Relaxed point defects in Zr3InN (Cmcm)

Each is one defect in a periodic cell, named by the atoms that it adds and removes. Nearby atoms may have rearranged, and its site needn't be the most stable one. Unless it was free, the lattice is the bulk crystal's, which may come from another functional.

One interstitial Br atom (BrIn14N14Zr42), relaxed in r2SCAN with the lattice free:
71
Lattice="0 -0.0032 9.1905 11.8869 6.0743 -0.0021 23.7739 24.2971 -0.0085" pbc="T T T"
N 8.457 6.007 0.012
N 13.587 12.222 0.023
N 16.976 12.175 0.011
N 18.718 18.156 0.007
N 22.086 18.249 0.009
N 23.774 24.228 -0.008
N 27.174 24.228 -0.008
Zr 6.751 4.605 0.329
Zr 17.006 16.698 0.345
Zr 20.423 16.753 0.325
Zr 25.474 22.788 0.342
Zr 33.942 28.847 0.341
Zr 11.917 10.77 0.409
Zr 15.258 10.77 0.409
In 13.587 8.964 2.22
In 5.088 2.942 2.308
Zr 11.898 6.438 2.297
Zr 8.493 6.473 2.302
In 10.2 9.016 2.305
Zr 13.587 12.729 2.291
Zr 17.02 12.667 2.282
In 18.76 15.148 2.291
In 15.319 15.173 2.289
Zr 18.682 18.622 2.298
Zr 22.041 18.741 2.28
In 23.742 21.247 2.287
Zr 27.163 24.661 2.291
In 32.189 27.296 2.286
Zr 11.808 10.829 4.124
Zr 15.367 10.829 4.124
Zr 6.782 4.639 4.245
Zr 20.392 16.788 4.241
Zr 25.474 22.697 4.24
Zr 33.933 28.855 4.248
Zr 17.016 16.706 4.252
N 13.587 12.328 4.535
N 8.498 6.055 4.603
N 17.017 12.211 4.581
N 18.677 18.203 4.599
N 22.044 18.286 4.579
N 23.737 24.174 4.589
N 27.211 24.174 4.589
Zr 1.7 1.162 4.94
Zr 10.186 7.46 4.95
Zr 18.717 13.617 4.926
Zr 15.308 13.674 4.932
Zr 20.345 19.692 4.924
Zr 23.753 19.749 4.93
Zr 28.876 25.683 4.943
Br 13.587 9.656 5.541
Zr 8.473 5.601 6.897
Zr 13.587 11.842 6.936
Zr 17.008 11.804 6.886
In 17.037 15.194 6.9
In 20.356 15.205 6.894
Zr 18.702 17.749 6.893
Zr 22.053 17.878 6.884
In 22.025 21.268 6.898
In 25.474 21.255 6.91
Zr 23.751 23.744 6.903
Zr 27.197 23.744 6.903
In 30.593 27.354 6.889
In 3.843 3.106 7.153
In 11.445 9.181 7.151
Zr 1.7 1.382 8.815
Zr 10.153 7.398 8.917
Zr 18.696 13.588 8.865
Zr 15.31 13.656 8.866
Zr 20.365 19.662 8.863
Zr 23.752 19.731 8.864
Zr 28.908 25.62 8.911
